Relaxed structures from a DFT study of the N vacancy at the threading screw (c-type) dislocation in GaN (P63mc)

They can include metastable forms and reference structures, such as a clean host or a free molecule. Learned potentials proposed many of the starting structures, and made any amorphous part.

The defect in the dipole's cell (Ga336N335, charge -1), relaxed in r2SCAN:
671
Lattice="17.5781 -19.2567 2.5678 20.6375 19.2567 -2.5087 0 0 10.3674" pbc="T T T"
N 16.969 10.536 -1.353
N 15.391 13.29 -1.414
N 20.138 10.556 -1.25
N 23.315 10.558 -1.306
N 24.897 13.324 -1.291
N 18.544 13.322 -1.196
N 21.722 13.324 -1.162
N 23.297 16.091 -0.987
Ga 13.752 8.704 -0.937
Ga 26.528 8.714 -0.886
N 20.123 16.087 -0.942
Ga 15.35 11.453 -0.818
Ga 15.347 5.956 -0.673
Ga 24.937 5.966 -0.683
Ga 16.945 8.708 -0.697
Ga 23.337 8.719 -0.672
Ga 24.928 11.469 -0.733
Ga 20.139 8.72 -0.607
Ga 18.535 11.469 -0.629
Ga 21.733 11.469 -0.601
Ga 16.931 14.228 -0.584
Ga 18.546 5.967 -0.521
Ga 21.741 5.974 -0.523
Ga 20.126 14.217 -0.461
Ga 23.322 14.219 -0.509
Ga 23.334 3.233 -0.36
N 4.256 3.241 -0.25
Ga 16.954 3.218 -0.34
Ga 20.147 3.226 -0.293
Ga 18.525 16.97 -0.229
Ga 21.708 16.966 -0.218
Ga 12.196 0.465 0.013
Ga 15.381 0.471 -0.019
Ga 18.561 0.474 -0.011
Ga 21.728 0.48 -0.009
N 7.5 3.231 0.053
N 32.806 3.191 0.059
N 9.264 0.392 0.226
Ga 2.64 2.289 0.237
Ga 23.362 -2.271 0.348
Ga 5.833 2.286 0.352
Ga 34.467 2.268 0.429
Ga 13.821 -2.281 0.475
N 31.226 5.948 0.496
N 9.056 5.952 0.489
Ga 26.523 -2.256 0.568
Ga 24.96 -5.03 0.744
N 29.57 3.146 0.685
N 10.621 8.708 0.674
N 29.658 8.722 0.743
N 8.947 -3.148 0.775
Ga 31.256 2.177 0.76
N 10.742 3.218 0.797
N 7.429 -5.93 0.92
Ga 12.24 -5.024 0.906
Ga 10.632 -2.244 0.935
Ga 9.055 2.387 0.865
Ga 7.398 5.033 0.864
Ga 32.871 5.003 0.876
N 28.07 5.945 0.937
N 12.224 5.951 0.957
N 13.792 8.712 1.02
Ga 10.648 -7.775 1.144
Ga 28.109 -5.068 1.146
N 31.471 -3.229 1.076
Ga 8.989 7.782 1.133
N 26.491 8.722 1.07
N 15.375 11.482 1.135
N 24.901 11.492 1.223
N 5.816 -3.168 1.317
Ga 29.735 -2.499 1.273
N 26.47 3.176 1.329
Ga 29.711 4.973 1.331
N 15.373 5.931 1.285
N 24.904 5.954 1.273
N 16.96 8.707 1.258
N 20.137 8.715 1.347
N 23.316 8.721 1.283
N 18.546 11.481 1.325
Ga 29.739 -7.789 1.412
Ga 9.061 -4.988 1.363
N 13.8 3.144 1.426
Ga 10.587 5.029 1.378
N 18.55 5.944 1.434
N 21.729 5.953 1.432
N 21.724 11.483 1.353
N 16.957 14.257 1.368
N 23.307 14.25 1.446
Ga 7.478 -7.778 1.5
N 34.528 -3.151 1.525
Ga 12.166 7.795 1.518
N 20.131 14.242 1.492
N 16.969 3.173 1.617
N 23.316 3.189 1.596
Ga 28.12 7.781 1.55
Ga 13.75 10.557 1.622
Ga 31.343 -5.058 1.657
N 7.168 -0.374 1.662
N 27.919 0.338 1.733
N 20.145 3.186 1.663
Ga 26.524 10.555 1.716
N 18.53 17.003 1.725
N 21.71 17.001 1.737
Ga 5.876 -5.036 1.785
N 4.175 -0.393 1.809
Ga 26.53 5.041 1.814
Ga 15.346 7.795 1.823
Ga 24.933 7.803 1.845
Ga 15.33 13.319 1.811
Ga 7.398 -2.255 1.889
N 1.044 -0.409 1.863
N 36.108 -0.401 1.944
N 32.944 -0.308 1.923
N 15.405 0.4 1.937
N 18.57 0.424 1.945
N 21.729 0.429 1.947
N 24.864 0.413 1.914
Ga 28.066 2.244 1.883
Ga 13.754 5.035 1.854
Ga 16.937 10.553 1.876
Ga 23.332 10.557 1.923
Ga 24.927 13.313 1.936
N 12.248 0.294 1.968
Ga 12.232 2.224 2.044
Ga 18.542 7.803 1.984
Ga 21.738 7.808 1.992
Ga 20.133 10.557 1.979
Ga 18.522 13.309 2.031
Ga 16.951 5.05 2.084
Ga 20.146 5.057 2.149
Ga 23.34 5.06 2.073
Ga 21.726 13.305 2.066
Ga 4.251 -2.282 2.191
N 20.185 -2.326 2.241
Ga 32.926 -2.222 2.151
N 2.633 2.352 2.193
Ga 23.318 16.055 2.239
N 15.409 -16.023 2.329
N 18.621 -16.02 2.26
N 17.004 -2.334 2.266
N 23.366 -2.33 2.307
Ga 8.809 0.347 2.302
Ga 15.38 2.294 2.305
Ga 24.923 2.309 2.255
N 5.814 2.379 2.301
Ga 20.112 16.048 2.284
N 13.83 -2.358 2.427
Ga 18.561 2.305 2.382
Ga 21.745 2.311 2.376
N 34.482 2.369 2.385
N 17.009 -13.285 2.512
N 20.218 -13.284 2.51
N 18.603 -5.071 2.472
N 21.794 -5.07 2.511
N 26.546 -2.344 2.528
N 18.61 -10.548 2.605
N 17.007 -7.812 2.626
N 20.207 -7.81 2.605
N 15.412 -5.079 2.578
Ga 2.614 0.463 2.596
Ga 5.724 0.473 2.584
N 13.795 -13.293 2.675
N 23.429 -13.292 2.684
N 15.405 -10.551 2.691
N 21.815 -10.55 2.674
N 23.404 -7.812 2.734
N 24.98 -5.07 2.699
Ga 13.842 -0.456 2.744
Ga 16.996 -0.45 2.687
Ga 20.159 -0.444 2.684
Ga 23.313 -0.437 2.703
Ga 26.433 -0.422 2.735
Ga 34.523 0.463 2.729
Ga 37.68 0.46 2.684
N 31.291 2.457 2.715
Ga 17.024 -16.97 2.819
N 13.809 -7.816 2.797
N 8.971 2.274 2.821
N 7.428 5.062 2.818
N 32.872 5.115 2.824
N 25.014 -10.558 2.899
N 12.198 -10.543 2.92
N 12.228 -5.091 2.858
N 10.677 -2.421 2.895
Ga 29.387 -0.448 2.869
N 26.589 -7.813 3.006
Ga 18.602 -3.201 2.964
Ga 21.775 -3.196 2.99
Ga 31.434 0.567 3.033
Ga 4.211 3.213 2.977
Ga 15.423 -14.225 3.145
Ga 18.612 -14.22 3.066
Ga 21.797 -14.221 3.145
N 10.607 -7.775 3.102
N 28.15 -5.074 3.099
Ga 15.437 -3.209 3.058
Ga 24.945 -3.186 3.145
Ga 10.717 -0.535 3.103
N 9.035 7.769 3.091
Ga 17.017 -11.47 3.242
Ga 20.202 -11.466 3.237
Ga 17.021 -5.961 3.196
Ga 20.197 -5.955 3.167
N 29.707 -2.431 3.162
Ga 15.428 -8.72 3.343
Ga 18.61 -8.713 3.251
Ga 21.79 -8.711 3.309
Ga 23.371 -5.953 3.285
N 9.008 -4.994 3.324
Ga 7.383 3.181 3.266
Ga 32.918 3.241 3.28
N 10.633 4.975 3.34
N 29.657 5.042 3.288
Ga 13.828 -11.474 3.399
Ga 23.384 -11.47 3.392
N 29.78 -7.78 3.369
Ga 13.848 -5.976 3.381
Ga 12.299 -3.241 3.36
Ga 24.966 -8.719 3.517
N 7.434 -7.76 3.457
N 12.208 7.758 3.476
N 28.074 7.789 3.507
Ga 12.236 -8.712 3.575
Ga 26.526 -5.965 3.573
N 31.364 -4.992 3.603
Ga 28.083 -3.21 3.606
N 13.79 10.536 3.578
Ga 10.649 -11.486 3.694
Ga 10.652 -5.939 3.727
N 5.844 -4.984 3.744
Ga 8.984 5.929 3.714
Ga 31.303 5.951 3.72
N 26.489 10.559 3.672
Ga 28.149 -8.705 3.84
N 7.428 -2.173 3.848
N 28.032 2.278 3.811
N 13.8 4.991 3.812
N 26.476 5.032 3.77
N 15.379 7.771 3.778
N 24.9 7.796 3.8
N 16.963 10.546 3.829
N 15.375 13.318 3.761
Ga 9.062 -8.706 3.905
Ga 29.703 3.205 3.894
N 18.554 7.786 3.938
N 21.728 7.795 3.946
Ga 10.576 8.706 3.901
N 20.137 10.556 3.933
N 23.314 10.56 3.878
N 24.896 13.325 3.893
Ga 29.722 -5.936 3.985
Ga 9.077 -3.169 3.98
N 12.246 2.182 3.989
Ga 10.569 3.142 3.99
N 16.97 5.017 4.038
N 23.314 5.034 4.027
Ga 29.706 8.714 3.969
N 18.541 13.321 3.986
N 21.72 13.325 4.021
Ga 7.476 -5.937 4.147
N 4.255 -2.235 4.147
N 32.929 -2.194 4.101
N 20.144 5.03 4.103
N 24.9 2.273 4.209
Ga 12.159 5.938 4.183
Ga 28.126 5.954 4.163
Ga 13.752 8.709 4.246
N 20.115 16.087 4.24
N 23.294 16.091 4.196
Ga 31.245 -3.131 4.28
N 15.386 2.252 4.26
N 18.563 2.269 4.337
N 21.737 2.275 4.331
Ga 26.529 8.717 4.296
Ga 15.341 11.472 4.356
Ga 5.895 -3.18 4.541
N 2.657 0.502 4.548
N 5.855 0.534 4.517
Ga 15.348 5.957 4.511
Ga 24.939 5.972 4.501
Ga 16.942 8.714 4.484
Ga 23.336 8.721 4.512
Ga 24.927 11.47 4.451
N 16.977 -0.486 4.642
N 20.161 -0.48 4.639
N 37.697 0.499 4.638
Ga 13.747 3.205 4.649
Ga 26.55 3.225 4.556
Ga 20.139 8.72 4.576
Ga 18.534 11.468 4.553
Ga 21.732 11.469 4.582
Ga 16.928 14.222 4.595
Ga 34.467 -3.188 4.731
N 13.777 -0.505 4.7
N 23.333 -0.478 4.657
N 26.477 -0.474 4.697
N 34.541 0.511 4.684
Ga 18.547 5.968 4.662
Ga 21.743 5.974 4.661
Ga 20.124 14.216 4.721
Ga 23.321 14.219 4.675
N 17.028 -16.909 4.775
Ga 28.26 0.378 4.785
Ga 16.958 3.218 4.844
Ga 23.348 3.231 4.822
N 18.595 -3.224 4.918
N 21.799 -3.223 4.947
Ga 7.509 -0.406 4.901
N 4.259 3.241 4.934
Ga 20.153 3.225 4.891
N 18.616 -14.169 5.021
N 15.39 -3.228 5.015
Ga 4.264 -0.452 5.043
N 31.409 0.644 4.955
Ga 18.514 16.963 4.95
Ga 21.704 16.965 4.964
N 15.423 -14.165 5.099
N 21.809 -14.166 5.099
N 20.207 -5.963 5.121
N 25.016 -3.223 5.108
Ga 1.068 -0.461 5.093
N 10.466 -0.404 5.083
Ga 24.931 0.503 5.149
N 17.013 -11.433 5.195
N 20.213 -11.436 5.189
N 18.61 -8.699 5.204
N 17.003 -5.962 5.15
N 23.412 -5.966 5.241
Ga 36.105 -0.462 5.171
Ga 32.905 -0.407 5.186
Ga 12.198 0.466 5.196
Ga 15.385 0.472 5.165
Ga 18.571 0.474 5.174
Ga 21.752 0.482 5.177
N 7.5 3.23 5.236
N 32.887 3.313 5.235
N 23.413 -11.449 5.346
N 15.407 -8.695 5.296
N 21.813 -8.705 5.263
N 13.794 -5.959 5.337
N 12.165 -3.204 5.324
N 13.815 -11.424 5.352
N 9.265 0.39 5.412
Ga 2.643 2.288 5.421
Ga 18.616 -16.045 5.489
N 12.2 -8.696 5.531
N 25.014 -8.718 5.473
N 26.615 -5.956 5.53
Ga 17.005 -2.28 5.495
Ga 20.193 -2.276 5.47
Ga 23.386 -2.263 5.534
Ga 5.835 2.286 5.535
Ga 15.442 -16.044 5.56
N 10.615 -11.454 5.65
N 28.288 -3.148 5.585
Ga 34.481 2.29 5.604
Ga 17.024 -13.293 5.743
Ga 20.202 -13.293 5.74
N 10.589 -5.934 5.686
Ga 18.608 -5.031 5.702
Ga 21.794 -5.027 5.741
Ga 13.823 -2.28 5.658
Ga 26.58 -2.23 5.734
N 9.056 5.95 5.673
N 31.245 5.982 5.682
Ga 18.612 -10.539 5.835
N 28.2 -8.724 5.797
Ga 20.204 -7.785 5.835
Ga 15.424 -5.035 5.808
Ga 13.849 -13.281 5.901
Ga 23.382 -13.301 5.911
Ga 15.431 -10.536 5.92
Ga 21.796 -10.541 5.904
N 9.021 -8.7 5.862
Ga 17.02 -7.785 5.856
N 29.791 -5.951 5.941
Ga 24.975 -5.015 5.933
Ga 31.34 2.317 5.9
N 29.627 3.234 5.853
N 10.622 8.703 5.858
N 29.658 8.733 5.927
Ga 13.833 -7.788 6.026
Ga 23.389 -7.785 5.964
N 8.948 -3.147 5.959
Ga 9.055 2.386 6.048
N 10.742 3.216 5.981
Ga 7.398 5.033 6.048
Ga 24.981 -10.552 6.128
Ga 12.242 -10.541 6.146
N 7.429 -5.928 6.104
Ga 12.241 -5.022 6.089
Ga 10.633 -2.243 6.118
Ga 32.904 5.063 6.069
N 12.225 5.947 6.14
N 28.076 5.963 6.121
Ga 26.568 -7.78 6.234
N 13.795 8.7 6.202
Ga 10.649 -7.772 6.327
Ga 28.156 -4.98 6.303
N 31.355 -3.131 6.255
Ga 8.988 7.78 6.316
N 26.49 8.727 6.253
N 15.395 11.441 6.312
N 16.968 8.691 6.44
N 24.902 11.493 6.406
Ga 9.062 -4.987 6.546
N 5.815 -3.167 6.5
N 26.522 3.155 6.515
Ga 29.726 5.019 6.522
N 15.375 5.925 6.468
N 24.917 5.944 6.458
N 20.143 8.708 6.531
N 23.321 8.716 6.467
N 18.556 11.469 6.508
N 21.729 11.479 6.536
Ga 29.738 -7.777 6.597
N 13.803 3.141 6.61
Ga 10.587 5.027 6.561
N 18.556 5.936 6.617
N 21.738 5.945 6.617
N 16.98 14.234 6.553
N 23.312 14.251 6.63
Ga 7.478 -7.776 6.683
N 34.516 -3.162 6.691
Ga 29.755 -2.168 6.709
Ga 12.166 7.791 6.701
Ga 28.119 7.793 6.734
N 20.142 14.239 6.675
Ga 31.318 -5.002 6.793
N 7.167 -0.373 6.846
N 28.311 0.327 6.79
N 16.975 3.17 6.801
N 20.159 3.18 6.848
N 23.346 3.176 6.78
Ga 13.758 10.542 6.803
Ga 26.524 10.557 6.9
N 18.558 16.999 6.905
N 21.72 17.002 6.919
Ga 5.876 -5.035 6.969
N 1.036 -0.41 7.048
N 4.172 -0.393 6.993
Ga 28.175 2.264 6.979
Ga 13.755 5.032 7.038
Ga 26.549 5.033 6.994
Ga 15.35 7.788 7.006
Ga 24.939 7.797 7.028
Ga 15.375 13.256 6.995
Ga 7.397 -2.255 7.072
N 32.925 -0.378 7.144
N 36.089 -0.406 7.129
N 15.412 0.399 7.121
N 18.587 0.421 7.129
N 21.774 0.424 7.132
N 24.978 0.405 7.107
Ga 16.952 10.531 7.059
Ga 23.336 10.554 7.107
Ga 24.929 13.313 7.12
N 12.252 0.294 7.151
Ga 12.233 2.223 7.228
Ga 18.548 7.794 7.168
Ga 21.744 7.802 7.176
Ga 20.141 10.549 7.163
Ga 18.541 13.294 7.216
Ga 32.913 -2.278 7.328
N 29.54 -0.314 7.315
Ga 16.954 5.046 7.267
Ga 20.152 5.052 7.333
Ga 23.35 5.051 7.255
Ga 21.734 13.301 7.25
N 18.628 -16.017 7.444
Ga 4.25 -2.282 7.374
N 17.013 -2.333 7.45
N 20.204 -2.325 7.425
Ga 24.963 2.305 7.444
N 2.629 2.351 7.377
Ga 23.324 16.055 7.423
N 15.43 -16.009 7.516
N 23.409 -2.329 7.492
Ga 8.809 0.346 7.487
Ga 15.384 2.293 7.489
N 5.812 2.379 7.485
Ga 20.131 16.045 7.469
N 13.834 -2.357 7.61
Ga 18.569 2.303 7.566
Ga 21.763 2.307 7.56
N 34.458 2.347 7.566
N 17.019 -13.277 7.697
N 20.222 -13.281 7.694
N 18.61 -5.067 7.655
N 21.806 -5.065 7.694
N 26.654 -2.364 7.71
N 18.615 -10.543 7.788
N 17.014 -7.805 7.809
N 20.212 -7.805 7.788
N 15.416 -5.076 7.761
Ga 2.609 0.461 7.78
Ga 5.722 0.473 7.768
N 13.823 -13.252 7.857
N 23.43 -13.29 7.867
N 15.416 -10.535 7.873
N 21.818 -10.546 7.858
N 23.41 -7.805 7.918
N 25.003 -5.059 7.887
Ga 13.845 -0.456 7.927
Ga 17.005 -0.449 7.87
Ga 20.183 -0.443 7.866
Ga 23.375 -0.436 7.881
Ga 26.598 -0.434 7.858
Ga 34.505 0.449 7.919
Ga 31.355 0.529 7.875
Ga 37.668 0.455 7.868
N 31.244 2.417 7.889
Ga 17.032 -16.968 8.004
N 13.813 -7.81 7.98
N 12.23 -5.088 8.042
N 8.97 2.273 8.005
N 7.427 5.06 8.001
N 32.858 5.079 8.027
N 25.017 -10.556 8.083
N 12.206 -10.528 8.104
Ga 18.613 -3.198 8.146
N 10.678 -2.42 8.078
N 26.598 -7.811 8.188
Ga 15.441 -3.206 8.242
Ga 21.8 -3.19 8.172
Ga 4.208 3.212 8.16
Ga 15.432 -14.214 8.327
Ga 18.617 -14.217 8.25
Ga 21.799 -14.22 8.329
N 10.609 -7.769 8.285
Ga 20.205 -5.95 8.35
N 28.198 -5.086 8.262
Ga 25.002 -3.169 8.327
Ga 10.718 -0.534 8.285
N 9.033 7.766 8.274
Ga 17.023 -11.464 8.426
Ga 20.205 -11.464 8.42
Ga 18.614 -8.709 8.435
Ga 17.026 -5.956 8.38
Ga 7.382 3.18 8.449
Ga 15.434 -8.71 8.527
Ga 21.795 -8.707 8.492
Ga 23.386 -5.944 8.467
N 9.009 -4.991 8.507
Ga 12.301 -3.239 8.543
Ga 32.879 3.194 8.466
N 10.631 4.974 8.523
N 29.638 5.004 8.488
Ga 23.386 -11.469 8.575
Ga 13.84 -11.45 8.585
N 7.433 -7.756 8.641
N 29.786 -7.8 8.555
Ga 13.851 -5.971 8.565
Ga 24.972 -8.715 8.698
Ga 26.553 -5.96 8.741
N 29.943 -2.516 8.664
N 12.208 7.755 8.659
N 28.072 7.781 8.692
Ga 12.239 -8.702 8.759
N 31.428 -5.103 8.752
Ga 28.181 -3.255 8.807
N 13.793 10.53 8.761
Ga 10.654 -11.464 8.878
Ga 10.653 -5.935 8.911
N 5.845 -4.983 8.927
Ga 8.983 5.927 8.897
Ga 31.288 5.93 8.907
N 26.489 10.556 8.857
Ga 28.151 -8.711 9.024
N 7.43 -2.172 9.031
N 27.981 2.177 8.961
N 13.799 4.99 8.996
N 26.474 5.014 8.951
N 15.38 7.768 8.963
N 24.901 7.79 8.983
Ga 9.063 -8.699 9.089
Ga 29.656 3.153 9.092
N 18.555 7.783 9.122
N 21.728 7.794 9.13
Ga 10.575 8.7 9.085
Ga 29.753 -5.962 9.166
Ga 9.079 -3.167 9.163
N 12.244 2.181 9.173
Ga 10.567 3.141 9.173
N 16.969 5.017 9.222
N 23.31 5.032 9.209
Ga 29.703 8.708 9.154
Ga 7.477 -5.935 9.331
N 33.012 -2.255 9.28
N 4.258 -2.234 9.33
N 20.142 5.029 9.286
Ga 29.752 -0.749 9.407
N 15.383 2.251 9.443
N 24.877 2.264 9.397
Ga 12.158 5.936 9.367
Ga 28.119 5.946 9.35
Ga 31.451 -3.331 9.512
N 18.557 2.268 9.52
N 21.726 2.274 9.514
Ga 5.897 -3.18 9.725
N 2.654 0.502 9.731
N 5.854 0.535 9.7
Ga 26.535 3.208 9.736
N 16.97 -0.488 9.824
N 20.145 -0.483 9.818
N 23.291 -0.491 9.83
N 26.365 -0.539 9.806
N 37.687 0.496 9.82
Ga 13.745 3.205 9.832
Ga 34.529 -3.216 9.933
N 13.773 -0.506 9.884
N 31.296 0.393 9.861
N 34.514 0.494 9.866
N 17.019 -16.914 9.961
N 18.588 -3.227 10.101
N 21.784 -3.23 10.127
Ga 7.508 -0.406 10.084
N 18.612 -14.173 10.205
N 15.386 -3.231 10.198
Ga 4.263 -0.451 10.226
Ga 27.959 0.425 10.176
N 15.414 -14.175 10.283
N 21.806 -14.168 10.282
N 16.999 -5.965 10.334
N 20.2 -5.967 10.304
N 24.983 -3.238 10.285
Ga 1.065 -0.46 10.276
Ga 32.898 -0.468 10.317
N 10.465 -0.404 10.266
Ga 24.869 0.49 10.322
N 17.009 -11.439 10.38
N 20.209 -11.439 10.373
N 18.606 -8.703 10.388
N 21.807 -8.709 10.446
N 23.4 -5.975 10.423
Ga 36.098 -0.467 10.357
N 23.409 -11.454 10.529
N 13.808 -11.438 10.54
N 15.403 -8.701 10.481
N 13.792 -5.962 10.522
N 12.164 -3.206 10.507
Ga 15.424 -16.055 10.74
Ga 18.61 -16.049 10.673
N 12.197 -8.703 10.716
N 25.004 -8.731 10.654
N 26.589 -5.992 10.701
Ga 17 -2.281 10.679
Ga 20.183 -2.278 10.652
N 10.608 -11.47 10.837
N 28.164 -3.271 10.755
Ga 17.017 -13.3 10.926
Ga 20.198 -13.296 10.924
N 10.588 -5.937 10.87
Ga 18.604 -5.033 10.885
Ga 21.786 -5.032 10.923
Ga 18.608 -10.543 11.019
N 9.019 -8.705 11.046
N 28.196 -8.73 10.983
Ga 17.016 -7.789 11.041
Ga 20.2 -7.788 11.018
Ga 15.421 -5.037 10.992
Ga 13.838 -13.299 11.088
Ga 23.379 -13.304 11.094
Ga 15.426 -10.544 11.105
Ga 21.792 -10.545 11.087
Ga 23.382 -7.792 11.146
N 29.79 -5.956 11.131
Ga 13.83 -7.792 11.211
Ga 12.236 -10.55 11.332
Ga 24.976 -10.561 11.311
Ga 26.553 -7.804 11.418
